Relaxed structures from a DFT study of V on Si's site at the Si core of the basal 90° Shockley partial in SiC (P63mc)

They can include metastable forms and reference structures, such as a clean host or a free molecule. Learned potentials proposed many of the starting structures, and made any amorphous part.

The defect in the dipole's cell (C448Si447V, charge +2, net moment 1 μB), relaxed in r2SCAN:
896
Lattice="19.5527 -20.1928 -1.5565 17.7566 20.1928 1.5522 0 0 12.3107" pbc="T T T"
C 8.887 -5.503 -0.065
C 17.58 -17.955 -0.019
Si 19.382 -17.334 -0.012
C 19.46 -15.445 -0.014
Si 15.964 -14.765 -0.014
Si 21.252 -14.822 -0.013
C 15.981 -12.886 -0.015
C 21.287 -12.922 -0.014
Si 14.216 -12.254 -0.015
Si 19.518 -12.283 -0.013
Si 24.855 -12.316 -0.02
C 14.208 -10.389 -0.015
C 19.521 -10.394 -0.012
C 24.864 -10.405 -0.014
Si 12.431 -9.779 -0.018
Si 17.745 -9.759 -0.012
Si 23.081 -9.764 -0.012
Si 28.432 -9.768 -0.016
C 12.411 -7.91 -0.022
C 17.719 -7.869 -0.01
C 23.069 -7.855 -0.008
C 28.434 -7.833 -0.009
Si 8.881 -7.35 -0.038
Si 14.17 -7.275 -0.013
Si 19.487 -7.242 -0.008
Si 24.847 -7.218 -0.007
Si 30.222 -7.203 -0.011
C 14.128 -5.4 -0.008
C 19.433 -5.353 -0.004
C 24.814 -5.307 -0.002
C 30.232 -5.263 -0.01
Si 10.642 -4.884 -0.02
Si 5.405 -4.814 -0.023
Si 15.872 -4.744 -0.004
Si 21.195 -4.714 -0.004
Si 26.595 -4.658 0.013
Si 32.055 -4.679 -0.01
C 10.651 -3.054 -0.009
C 5.485 -2.927 -0.02
C 15.774 -2.855 0.005
C 21.087 -2.819 -0.002
C 26.53 -2.734 0.04
C 32.109 -2.749 -0.012
Si 13.988 -2.251 0.005
Si 3.785 -2.239 0.008
Si 19.267 -2.202 0.002
Si 24.652 -2.153 0.014
Si 30.299 -2.124 -0.017
C 13.79 -0.364 0.03
C 19.075 -0.317 0.008
C 24.42 -0.267 0.032
C 35.996 -0.297 -0.011
C 4.049 -0.347 0.068
Si 5.932 0.242 0.121
Si 11.994 0.23 0.072
Si 9.407 0.205 1.202
C 8.068 -3.028 1.361
C 8.972 2.095 1.413
C 20.232 -17.978 1.529
C 22.123 -15.467 1.527
C 16.814 -15.422 1.523
Si 23.926 -14.854 1.52
Si 18.596 -14.8 1.525
C 13.334 -12.866 1.523
C 18.628 -12.908 1.525
C 23.956 -12.943 1.521
Si 16.865 -12.268 1.526
Si 22.182 -12.299 1.525
C 11.552 -10.403 1.521
C 16.862 -10.39 1.526
C 22.19 -10.399 1.527
C 27.539 -10.412 1.522
Si 9.773 -9.803 1.518
Si 15.087 -9.765 1.525
Si 20.408 -9.763 1.528
Si 25.758 -9.765 1.525
C 9.764 -7.941 1.508
C 15.062 -7.886 1.524
C 20.387 -7.865 1.531
C 25.754 -7.842 1.531
Si 11.528 -7.319 1.523
Si 16.823 -7.251 1.529
Si 22.161 -7.236 1.532
Si 27.537 -7.2 1.534
C 6.253 -5.457 1.513
C 11.507 -5.46 1.528
C 16.77 -5.368 1.534
C 22.111 -5.34 1.536
C 27.527 -5.272 1.546
Si 8.026 -4.876 1.455
Si 13.239 -4.782 1.53
Si 18.523 -4.727 1.536
Si 23.88 -4.697 1.539
Si 29.327 -4.63 1.537
C 2.879 -2.871 1.539
C 13.167 -2.893 1.543
C 18.414 -2.834 1.541
C 23.777 -2.798 1.542
C 29.334 -2.67 1.539
Si 6.369 -2.359 1.525
Si 11.394 -2.308 1.527
Si 16.61 -2.215 1.545
Si 21.939 -2.191 1.541
Si 33.092 -2.167 1.524
C 1.336 -0.316 1.547
C 21.731 -0.306 1.541
C 33.338 -0.265 1.497
Si 19.916 0.324 1.545
Si 35.17 0.351 1.521
Si 30.11 0.586 1.544
C 3.354 2.193 1.548
C 19.751 2.215 1.546
C 30.127 2.396 1.544
Si 5.187 2.795 1.542
Si 10.759 2.757 1.516
Si 16.165 2.822 1.548
Si 21.495 2.857 1.546
Si 31.913 2.967 1.545
C 5.252 4.695 1.534
C 10.694 4.66 1.531
C 16.077 4.713 1.544
C 21.415 4.739 1.545
C 26.699 4.808 1.546
C 31.944 4.823 1.537
Si 7.061 5.304 1.508
Si 12.476 5.316 1.54
Si 17.847 5.354 1.544
Si 23.165 5.388 1.547
Si 28.441 5.471 1.536
C 7.08 7.227 1.526
C 12.448 7.228 1.54
C 17.804 7.25 1.543
C 23.13 7.267 1.542
C 28.435 7.328 1.535
Si 10.658 7.852 1.537
Si 16.017 7.87 1.543
Si 21.35 7.881 1.542
Si 26.657 7.918 1.539
C 10.658 9.774 1.542
C 16.007 9.768 1.543
C 21.333 9.759 1.54
C 26.647 9.775 1.533
Si 14.229 10.404 1.543
Si 19.561 10.393 1.542
Si 24.869 10.382 1.536
C 24.865 12.248 1.532
C 14.245 12.317 1.546
C 19.57 12.285 1.542
Si 16.037 12.932 1.545
Si 21.347 12.896 1.54
C 16.084 14.831 1.547
C 21.384 14.779 1.541
Si 17.885 15.45 1.547
Si 16.242 17.998 1.549
Si 27.453 -2.105 1.591
C 11.157 -0.419 1.593
C 16.402 -0.33 1.562
Si 3.151 0.302 1.565
Si 14.577 0.287 1.585
Si 25.274 0.414 1.555
C 14.393 2.179 1.552
C 25.023 2.272 1.554
Si 26.732 2.938 1.565
C 17.988 17.35 1.553
C 27.317 -0.188 1.724
C 6.742 -0.524 1.757
C 8.275 -0.527 2.47
Si 8.805 -2.357 2.904
Si 8.881 -7.338 3.042
C 8.876 -5.479 3.018
Si 10.615 -4.828 3.048
C 30.781 -0.229 2.998
Si 7.947 2.717 2.971
C 7.958 4.64 3.025
C 17.578 -17.959 3.06
Si 19.375 -17.336 3.066
C 19.457 -15.446 3.064
Si 15.958 -14.771 3.063
Si 21.249 -14.822 3.064
C 15.981 -12.891 3.063
C 21.285 -12.922 3.063
Si 14.216 -12.261 3.064
Si 19.516 -12.285 3.065
Si 24.857 -12.318 3.058
C 14.21 -10.395 3.064
C 19.52 -10.395 3.066
C 24.866 -10.405 3.064
Si 12.434 -9.785 3.06
Si 17.744 -9.761 3.066
Si 23.082 -9.765 3.066
Si 28.432 -9.767 3.063
C 12.418 -7.92 3.057
C 17.718 -7.871 3.068
C 23.068 -7.856 3.07
C 28.435 -7.832 3.072
Si 14.172 -7.276 3.062
Si 19.485 -7.243 3.07
Si 24.847 -7.219 3.072
Si 30.222 -7.202 3.069
C 14.131 -5.401 3.065
C 19.431 -5.354 3.075
C 24.811 -5.31 3.078
C 30.237 -5.265 3.073
Si 5.406 -4.819 3.063
Si 15.872 -4.742 3.073
Si 21.193 -4.716 3.076
Si 26.591 -4.655 3.087
Si 32.066 -4.688 3.069
C 5.49 -2.941 3.071
C 10.573 -2.934 3.057
C 15.771 -2.85 3.082
C 21.081 -2.822 3.08
C 32.139 -2.78 3.067
C 26.513 -2.737 3.106
Si 3.78 -2.249 3.078
Si 13.979 -2.244 3.087
Si 19.263 -2.202 3.08
Si 24.645 -2.16 3.081
Si 30.357 -2.106 3.058
C 3.967 -0.351 3.108
C 13.705 -0.363 3.142
C 19.064 -0.317 3.077
C 24.407 -0.276 3.058
C 35.989 -0.298 3.069
Si 5.765 0.239 3.145
Si 0.504 0.324 3.089
Si 17.258 0.311 3.089
Si 22.564 0.346 3.068
Si 32.571 0.389 3.052
C 6.07 2.129 3.066
C 11.669 2.121 3.087
C 17.085 2.204 3.084
C 22.391 2.232 3.081
C 32.718 2.273 3.069
C 27.562 2.388 3.142
Si 2.494 2.831 3.09
Si 13.461 2.783 3.091
Si 18.84 2.841 3.081
Si 24.12 2.887 3.093
Si 34.503 2.888 3.075
Si 29.287 3.039 3.104
C 13.385 4.682 3.081
C 18.754 4.727 3.081
C 24.06 4.764 3.083
C 29.315 4.873 3.076
Si 9.764 5.277 3.065
Si 15.164 5.335 3.083
Si 20.512 5.368 3.081
Si 25.803 5.426 3.085
Si 31.083 5.464 3.079
C 9.761 7.207 3.074
C 15.127 7.24 3.082
C 20.471 7.256 3.08
C 25.783 7.295 3.076
Si 7.981 7.857 3.069
Si 13.337 7.861 3.081
Si 18.689 7.876 3.08
Si 24.003 7.895 3.077
Si 29.316 7.932 3.076
C 13.332 9.772 3.082
C 18.675 9.764 3.08
C 23.988 9.762 3.075
Si 11.552 10.419 3.08
Si 16.9 10.399 3.081
Si 22.214 10.386 3.078
C 16.915 12.3 3.082
C 22.216 12.266 3.078
C 11.561 12.352 3.084
Si 18.698 12.917 3.082
Si 23.989 12.867 3.071
Si 13.359 12.956 3.082
C 18.746 14.809 3.084
C 13.393 14.868 3.082
Si 20.535 15.426 3.082
Si 15.21 15.472 3.084
C 15.301 17.377 3.084
Si 18.904 17.979 3.092
Si 11.825 0.222 3.188
Si 27.785 0.558 3.43
Si 8.34 0.213 4.293
C 8.054 -3.006 4.495
Si 29.924 0.542 4.462
C 8.8 2.081 4.502
C 20.23 -17.978 4.603
C 22.122 -15.466 4.601
C 16.809 -15.429 4.6
Si 23.924 -14.852 4.595
Si 18.592 -14.804 4.603
C 13.328 -12.88 4.601
C 18.626 -12.91 4.603
C 23.955 -12.942 4.596
Si 16.863 -12.272 4.603
Si 22.182 -12.298 4.602
C 11.552 -10.403 4.598
C 16.861 -10.392 4.604
C 22.19 -10.399 4.605
C 27.539 -10.414 4.598
Si 9.773 -9.804 4.593
Si 15.087 -9.764 4.602
Si 20.409 -9.763 4.605
Si 25.759 -9.764 4.604
C 9.765 -7.943 4.58
C 15.061 -7.884 4.603
C 20.388 -7.863 4.609
C 25.755 -7.839 4.61
Si 11.527 -7.316 4.587
Si 16.822 -7.251 4.607
Si 22.162 -7.233 4.61
Si 27.537 -7.194 4.614
C 6.253 -5.463 4.595
C 11.505 -5.454 4.581
C 16.769 -5.367 4.611
C 22.114 -5.336 4.616
C 27.524 -5.257 4.627
Si 8.018 -4.867 4.554
Si 13.246 -4.793 4.604
Si 18.522 -4.726 4.614
Si 23.886 -4.69 4.619
Si 29.321 -4.611 4.608
C 2.881 -2.866 4.619
C 13.182 -2.914 4.615
C 18.413 -2.833 4.619
C 23.787 -2.788 4.626
C 29.313 -2.622 4.601
Si 11.414 -2.361 4.627
Si 6.373 -2.3 4.607
Si 16.612 -2.215 4.621
Si 21.937 -2.183 4.619
Si 33.108 -2.174 4.601
C 1.349 -0.317 4.638
C 16.416 -0.329 4.628
C 21.703 -0.3 4.597
C 33.344 -0.276 4.595
Si 14.602 0.289 4.643
Si 19.899 0.325 4.612
Si 35.158 0.346 4.61
Si 25.106 0.37 4.645
C 3.368 2.187 4.632
C 14.409 2.182 4.625
C 19.739 2.216 4.619
C 24.979 2.268 4.642
C 30.139 2.383 4.607
Si 10.69 2.684 4.599
Si 5.207 2.78 4.626
Si 16.172 2.825 4.623
Si 21.482 2.859 4.617
Si 31.895 2.948 4.613
C 10.661 4.62 4.61
C 5.259 4.685 4.614
C 16.082 4.714 4.621
C 21.41 4.742 4.617
C 26.676 4.833 4.637
C 31.944 4.814 4.612
Si 7.069 5.29 4.587
Si 12.459 5.295 4.617
Si 17.85 5.355 4.621
Si 23.157 5.401 4.614
Si 28.432 5.464 4.624
C 7.082 7.219 4.603
C 12.44 7.217 4.618
C 17.806 7.25 4.62
C 23.127 7.276 4.614
C 28.433 7.324 4.617
Si 10.656 7.852 4.614
Si 16.019 7.87 4.62
Si 21.347 7.884 4.617
Si 26.655 7.916 4.615
C 10.657 9.774 4.617
C 16.008 9.768 4.619
C 21.331 9.761 4.617
C 26.645 9.773 4.609
Si 14.23 10.406 4.619
Si 19.559 10.394 4.619
Si 24.869 10.384 4.613
C 14.245 12.319 4.619
C 19.569 12.285 4.62
C 24.866 12.253 4.609
Si 16.037 12.932 4.62
Si 21.345 12.896 4.618
C 16.084 14.831 4.621
C 21.383 14.777 4.619
Si 17.885 15.451 4.623
C 17.989 17.352 4.628
Si 16.241 17.997 4.625
Si 27.358 -2.076 4.671
C 6.591 -0.404 4.687
Si 3.178 0.297 4.665
Si 26.679 2.979 4.662
C 11.028 -0.532 4.838
C 26.878 -0.238 4.826
C 9.484 -0.554 5.513
Si 8.972 -2.385 5.969
C 30.637 -0.218 6.049
C 17.579 -17.961 6.134
Si 19.377 -17.338 6.141
C 19.459 -15.448 6.141
Si 15.95 -14.782 6.137
Si 21.25 -14.824 6.141
C 15.975 -12.897 6.14
C 21.286 -12.923 6.141
Si 14.213 -12.261 6.137
Si 19.517 -12.285 6.141
Si 24.855 -12.316 6.135
C 14.207 -10.393 6.139
C 19.521 -10.395 6.143
C 24.865 -10.404 6.141
Si 12.431 -9.78 6.137
Si 17.744 -9.76 6.142
Si 23.083 -9.762 6.144
Si 28.433 -9.77 6.139
C 12.411 -7.91 6.134
C 17.718 -7.87 6.145
C 23.071 -7.851 6.148
C 28.438 -7.839 6.145
Si 8.881 -7.351 6.117
Si 14.17 -7.274 6.142
Si 19.486 -7.241 6.148
Si 24.851 -7.212 6.15
Si 30.228 -7.212 6.135
C 8.887 -5.503 6.09
C 14.128 -5.4 6.147
C 30.249 -5.287 6.13
Si 10.642 -4.884 6.135
Si 5.405 -4.813 6.132
Si 32.07 -4.691 6.139
C 10.651 -3.054 6.147
C 5.484 -2.927 6.135
C 32.147 -2.78 6.132
Si 30.364 -2.115 6.117
C 24.234 -0.274 6.143
C 35.991 -0.301 6.147
Si 32.49 0.382 6.111
C 11.697 2.123 6.143
C 32.703 2.262 6.143
Si 7.958 2.721 6.09
C 7.962 4.643 6.125
Si 9.765 5.28 6.144
Si 7.981 7.857 6.146
Si 23.989 12.865 6.15
C 19.431 -5.352 6.152
C 24.821 -5.298 6.159
Si 15.872 -4.743 6.151
Si 21.193 -4.712 6.154
Si 26.605 -4.638 6.184
C 15.775 -2.853 6.161
C 21.08 -2.816 6.158
C 26.552 -2.698 6.241
Si 13.989 -2.25 6.161
Si 3.784 -2.24 6.164
Si 19.262 -2.199 6.159
Si 24.628 -2.132 6.184
C 13.793 -0.363 6.186
C 4.048 -0.347 6.224
C 19.065 -0.313 6.163
Si 11.996 0.23 6.228
Si 0.493 0.325 6.165
Si 17.249 0.312 6.172
Si 22.489 0.345 6.151
C 6.101 2.138 6.182
C 17.082 2.204 6.166
C 22.36 2.239 6.158
C 27.525 2.357 6.209
Si 2.49 2.833 6.164
Si 13.474 2.795 6.155
Si 18.839 2.839 6.162
Si 24.073 2.931 6.154
Si 34.49 2.878 6.15
Si 29.272 2.961 6.16
C 13.39 4.689 6.157
C 18.754 4.726 6.16
C 24.041 4.796 6.153
C 29.303 4.827 6.157
Si 15.169 5.338 6.158
Si 20.513 5.368 6.159
Si 31.071 5.44 6.152
Si 25.787 5.45 6.165
C 9.762 7.21 6.151
C 15.129 7.241 6.158
C 20.473 7.257 6.158
C 25.776 7.311 6.157
Si 13.338 7.86 6.155
Si 18.689 7.876 6.159
Si 23.998 7.901 6.156
Si 29.316 7.933 6.152
C 13.334 9.769 6.156
C 18.674 9.764 6.158
C 23.985 9.766 6.152
Si 11.554 10.414 6.155
Si 16.9 10.399 6.159
Si 22.212 10.388 6.156
C 11.567 12.34 6.157
C 16.914 12.301 6.159
C 22.215 12.267 6.156
Si 18.697 12.918 6.159
Si 13.362 12.951 6.159
C 18.745 14.81 6.161
C 13.402 14.858 6.159
Si 20.534 15.429 6.161
Si 15.214 15.468 6.161
C 15.313 17.371 6.162
Si 18.905 17.979 6.172
Si 5.932 0.242 6.277
Si 27.165 0.547 6.511
Si 9.408 0.205 7.357
C 8.068 -3.028 7.516
Si 8.026 -4.876 7.61
Si 29.934 0.408 7.635
Si 25.078 0.534 7.589
C 8.973 2.096 7.568
C 20.23 -17.979 7.684
C 22.123 -15.468 7.682
C 16.813 -15.425 7.675
Si 23.925 -14.854 7.675
Si 18.595 -14.801 7.677
C 13.332 -12.87 7.677
C 18.627 -12.909 7.679
C 23.955 -12.943 7.675
Si 16.864 -12.27 7.677
Si 22.182 -12.298 7.679
C 11.552 -10.402 7.676
C 16.862 -10.391 7.679
C 22.19 -10.398 7.682
C 27.54 -10.414 7.677
Si 9.773 -9.802 7.674
Si 15.087 -9.765 7.678
Si 20.409 -9.762 7.682
Si 25.759 -9.765 7.68
C 9.764 -7.94 7.663
C 15.062 -7.886 7.679
C 20.388 -7.863 7.686
C 25.758 -7.841 7.686
Si 11.528 -7.319 7.678
Si 16.823 -7.251 7.684
Si 22.162 -7.232 7.687
Si 27.544 -7.205 7.687
C 6.253 -5.457 7.669
C 11.507 -5.46 7.683
C 16.77 -5.367 7.689
C 22.113 -5.336 7.692
C 27.55 -5.28 7.696
Si 13.239 -4.782 7.685
Si 18.523 -4.724 7.692
Si 23.882 -4.688 7.695
Si 29.373 -4.669 7.683
C 2.877 -2.871 7.695
C 13.167 -2.892 7.699
C 18.413 -2.831 7.7
C 23.769 -2.791 7.705
C 29.443 -2.765 7.68
Si 6.369 -2.359 7.68
Si 11.395 -2.308 7.682
Si 16.611 -2.214 7.703
Si 21.931 -2.181 7.701
Si 33.101 -2.174 7.676
Si 27.65 -2.119 7.734
C 11.158 -0.419 7.749
C 1.332 -0.317 7.704
C 16.406 -0.328 7.723
C 21.7 -0.297 7.707
C 33.328 -0.275 7.655
Si 3.149 0.302 7.721
Si 14.579 0.287 7.743
Si 19.901 0.327 7.709
Si 35.15 0.344 7.676
C 3.353 2.192 7.704
C 14.394 2.18 7.708
C 19.74 2.218 7.704
C 30.098 2.294 7.689
C 24.924 2.386 7.707
Si 5.186 2.794 7.698
Si 10.759 2.757 7.671
Si 16.166 2.822 7.705
Si 21.48 2.862 7.702
Si 31.872 2.912 7.681
Si 26.663 3.014 7.72
C 5.252 4.695 7.689
C 10.694 4.66 7.686
C 16.079 4.713 7.7
C 21.41 4.744 7.702
C 31.929 4.79 7.689
C 26.675 4.857 7.712
Si 7.061 5.304 7.663
Si 12.476 5.315 7.695
Si 17.849 5.353 7.7
Si 23.156 5.402 7.703
Si 28.433 5.474 7.688
C 7.08 7.226 7.681
C 12.449 7.228 7.696
C 17.806 7.249 7.698
C 23.127 7.278 7.698
C 28.433 7.331 7.689
Si 10.659 7.851 7.692
Si 16.018 7.87 7.698
Si 21.347 7.884 7.698
Si 26.655 7.922 7.695
C 10.659 9.773 7.695
C 16.008 9.767 7.698
C 21.331 9.762 7.696
C 26.646 9.778 7.688
Si 14.23 10.403 7.697
Si 19.559 10.395 7.697
Si 24.867 10.382 7.691
C 24.864 12.249 7.687
C 14.245 12.315 7.699
C 19.569 12.287 7.698
Si 16.036 12.93 7.699
Si 21.345 12.897 7.695
C 16.084 14.829 7.701
C 21.383 14.78 7.696
Si 17.884 15.45 7.702
C 17.989 17.349 7.707
Si 16.243 17.995 7.703
C 28.192 -0.255 7.822
C 6.742 -0.524 7.912
C 8.275 -0.527 8.624
Si 8.805 -2.357 9.059
Si 7.947 2.717 9.126
C 17.574 -17.955 9.215
Si 19.377 -17.334 9.22
C 19.457 -15.445 9.218
Si 15.967 -14.761 9.213
Si 21.249 -14.821 9.218
C 15.984 -12.884 9.218
C 21.285 -12.921 9.218
Si 14.218 -12.258 9.215
Si 19.517 -12.283 9.218
Si 24.857 -12.318 9.212
C 14.21 -10.392 9.217
C 19.521 -10.394 9.221
C 24.866 -10.406 9.219
Si 12.434 -9.784 9.215
Si 17.744 -9.76 9.219
Si 23.083 -9.763 9.221
Si 28.433 -9.77 9.218
C 12.418 -7.92 9.212
C 17.718 -7.87 9.222
C 23.072 -7.852 9.225
C 28.438 -7.839 9.227
Si 8.881 -7.337 9.198
Si 14.172 -7.276 9.217
Si 19.486 -7.241 9.225
Si 24.852 -7.215 9.225
Si 30.228 -7.215 9.228
C 8.876 -5.478 9.173
C 14.131 -5.401 9.22
C 19.432 -5.352 9.23
C 24.823 -5.301 9.228
C 30.251 -5.291 9.236
Si 5.405 -4.819 9.218
Si 10.615 -4.828 9.204
Si 15.871 -4.742 9.228
Si 21.194 -4.712 9.232
Si 26.608 -4.651 9.219
Si 32.074 -4.697 9.226
C 5.49 -2.941 9.226
C 10.573 -2.934 9.212
C 15.771 -2.85 9.238
C 21.081 -2.817 9.24
C 32.158 -2.79 9.231
C 26.56 -2.711 9.204
Si 3.779 -2.249 9.234
Si 13.979 -2.244 9.243
Si 19.265 -2.2 9.241
Si 24.668 -2.129 9.207
Si 30.387 -2.127 9.218
C 19.073 -0.315 9.25
C 35.978 -0.298 9.229
C 24.417 -0.242 9.192
C 30.764 -0.239 9.171
Si 0.499 0.324 9.247
Si 22.567 0.355 9.224
Si 32.545 0.384 9.2
C 6.07 2.129 9.221
C 11.67 2.122 9.242
C 17.087 2.205 9.244
C 22.375 2.24 9.245
C 32.717 2.267 9.218
Si 2.492 2.83 9.245
Si 13.462 2.783 9.247
Si 18.842 2.841 9.243
Si 34.499 2.884 9.221
Si 29.295 3.024 9.208
C 7.959 4.64 9.181
C 13.385 4.682 9.237
C 18.756 4.727 9.24
C 29.311 4.863 9.222
Si 9.764 5.277 9.22
Si 15.165 5.335 9.239
Si 20.514 5.369 9.242
Si 31.082 5.457 9.223
C 9.762 7.208 9.23
C 15.128 7.24 9.237
C 20.473 7.257 9.238
C 25.779 7.31 9.239
Si 7.981 7.857 9.224
Si 13.338 7.86 9.237
Si 18.689 7.876 9.237
Si 23.999 7.9 9.239
Si 29.316 7.934 9.228
C 13.333 9.77 9.237
C 18.674 9.764 9.236
C 23.985 9.765 9.233
Si 11.554 10.416 9.235
Si 16.899 10.399 9.237
Si 22.212 10.388 9.234
C 11.564 12.344 9.238
C 16.914 12.301 9.238
C 22.215 12.268 9.233
Si 18.697 12.917 9.238
Si 23.988 12.868 9.226
Si 13.361 12.951 9.238
C 18.744 14.809 9.24
C 13.399 14.858 9.238
Si 20.533 15.426 9.238
Si 15.212 15.468 9.24
C 15.309 17.372 9.241
Si 18.901 17.979 9.248
C 3.967 -0.351 9.263
C 13.706 -0.363 9.298
Si 5.765 0.239 9.3
Si 11.825 0.222 9.344
Si 17.262 0.312 9.253
C 27.546 2.386 9.253
Si 24.084 2.931 9.256
C 24.047 4.796 9.254
Si 25.792 5.449 9.251
Si 27.778 0.576 9.419
Si 8.34 0.213 10.448
C 8.054 -3.006 10.65
Si 29.998 0.603 10.619
Si 9.774 -9.803 10.749
C 9.765 -7.942 10.736
Si 11.527 -7.316 10.742
C 11.505 -5.454 10.736
Si 8.018 -4.867 10.709
C 29.313 -2.644 10.749
C 26.906 -0.263 10.742
C 8.8 2.081 10.657
C 30.169 2.424 10.742
Si 31.92 2.976 10.746
Si 7.069 5.29 10.742
C 20.23 -17.976 10.758
Si 16.751 -17.298 10.754
C 22.122 -15.465 10.756
C 16.814 -15.418 10.756
Si 23.925 -14.852 10.75
Si 18.598 -14.798 10.758
C 13.335 -12.866 10.755
C 18.629 -12.907 10.758
C 23.955 -12.942 10.751
Si 16.867 -12.266 10.757
Si 22.182 -12.298 10.756
C 11.553 -10.402 10.754
C 16.862 -10.388 10.759
C 22.19 -10.398 10.759
C 27.539 -10.414 10.754
Si 15.087 -9.763 10.757
Si 20.409 -9.762 10.76
Si 25.759 -9.765 10.758
C 15.061 -7.883 10.758
C 20.389 -7.862 10.763
C 25.755 -7.841 10.764
Si 16.822 -7.251 10.761
Si 22.164 -7.231 10.764
Si 27.537 -7.199 10.764
C 6.254 -5.463 10.75
C 16.77 -5.368 10.766
C 22.12 -5.332 10.768
C 27.523 -5.263 10.771
Si 13.246 -4.793 10.759
Si 18.523 -4.726 10.769
Si 23.892 -4.684 10.767
Si 29.322 -4.629 10.758
C 2.881 -2.865 10.775
C 13.181 -2.914 10.77
C 18.412 -2.834 10.776
C 23.807 -2.775 10.764
Si 11.413 -2.361 10.782
Si 6.373 -2.3 10.762
Si 16.612 -2.216 10.778
Si 21.954 -2.184 10.772
Si 33.096 -2.171 10.765
Si 27.381 -2.133 10.783
C 6.591 -0.404 10.842
C 1.35 -0.316 10.792
C 16.416 -0.33 10.786
C 21.761 -0.298 10.78
C 33.315 -0.269 10.764
Si 3.178 0.297 10.82
Si 14.602 0.289 10.8
Si 19.926 0.326 10.783
Si 25.159 0.404 10.781
Si 35.157 0.352 10.771
C 3.368 2.187 10.787
C 14.409 2.182 10.781
C 19.748 2.216 10.784
C 24.996 2.281 10.78
Si 10.69 2.684 10.755
Si 5.207 2.78 10.781
Si 16.173 2.825 10.781
Si 21.49 2.857 10.787
Si 26.7 2.97 10.802
C 10.661 4.62 10.766
C 5.259 4.685 10.769
C 16.082 4.714 10.777
C 21.413 4.74 10.783
C 26.687 4.827 10.787
C 31.955 4.831 10.763
Si 12.459 5.295 10.772
Si 17.85 5.355 10.778
Si 23.159 5.401 10.789
Si 28.439 5.47 10.769
C 7.083 7.219 10.759
C 12.44 7.217 10.773
C 17.806 7.25 10.776
C 23.127 7.276 10.781
C 28.434 7.327 10.768
Si 10.657 7.852 10.77
Si 16.019 7.871 10.775
Si 21.347 7.884 10.777
Si 26.656 7.92 10.774
C 10.659 9.773 10.774
C 16.008 9.768 10.776
C 21.331 9.761 10.774
C 26.646 9.776 10.767
Si 14.23 10.406 10.776
Si 19.559 10.394 10.775
Si 24.869 10.384 10.769
C 14.244 12.319 10.779
C 19.569 12.285 10.776
C 24.866 12.253 10.764
Si 16.036 12.932 10.778
Si 21.345 12.896 10.773
C 16.082 14.832 10.78
C 21.383 14.778 10.775
Si 17.884 15.452 10.78
C 17.986 17.353 10.787
Si 16.237 17.996 10.783
C 11.027 -0.532 10.993
C 9.483 -0.554 11.668
Si 8.972 -2.385 12.125
V 28.004 0.374 12.231
Si 7.958 2.721 12.245
C 30.455 -0.2 12.252
Si 0.499 0.326 12.319
Si 17.253 0.311 12.327
Si 22.582 0.346 12.333
Si 32.554 0.439 12.288
C 6.101 2.138 12.337
C 11.696 2.122 12.298
C 17.085 2.203 12.322
C 22.397 2.233 12.324
C 27.598 2.336 12.315
C 32.704 2.296 12.302
Si 2.491 2.834 12.319
Si 13.473 2.795 12.31
Si 18.842 2.838 12.321
Si 24.124 2.892 12.327
Si 29.306 3.016 12.288
C 7.962 4.643 12.28
C 13.389 4.689 12.312
C 18.754 4.725 12.317
C 24.061 4.767 12.323
C 29.323 4.861 12.306
Si 9.765 5.28 12.3
Si 15.167 5.339 12.313
Si 20.513 5.367 12.318
Si 25.804 5.431 12.325
Si 31.088 5.463 12.303
C 9.762 7.21 12.307
C 15.128 7.242 12.313
C 20.471 7.256 12.315
C 25.782 7.298 12.314
Si 7.981 7.857 12.301
Si 13.338 7.86 12.311
Si 18.689 7.876 12.315
Si 24.003 7.897 12.315
Si 29.318 7.934 12.307
C 13.333 9.77 12.313
C 18.674 9.764 12.314
C 23.988 9.763 12.309
Si 11.554 10.414 12.315
Si 16.9 10.399 12.315
Si 22.214 10.386 12.312
C 11.566 12.341 12.322
C 16.914 12.301 12.316
C 22.216 12.266 12.311
Si 18.698 12.918 12.315
Si 23.99 12.865 12.305
Si 13.361 12.953 12.32
C 18.745 14.81 12.317
C 13.398 14.863 12.326
Si 20.535 15.429 12.316
Si 15.211 15.471 12.321
C 15.305 17.377 12.326
Si 18.905 17.98 12.328
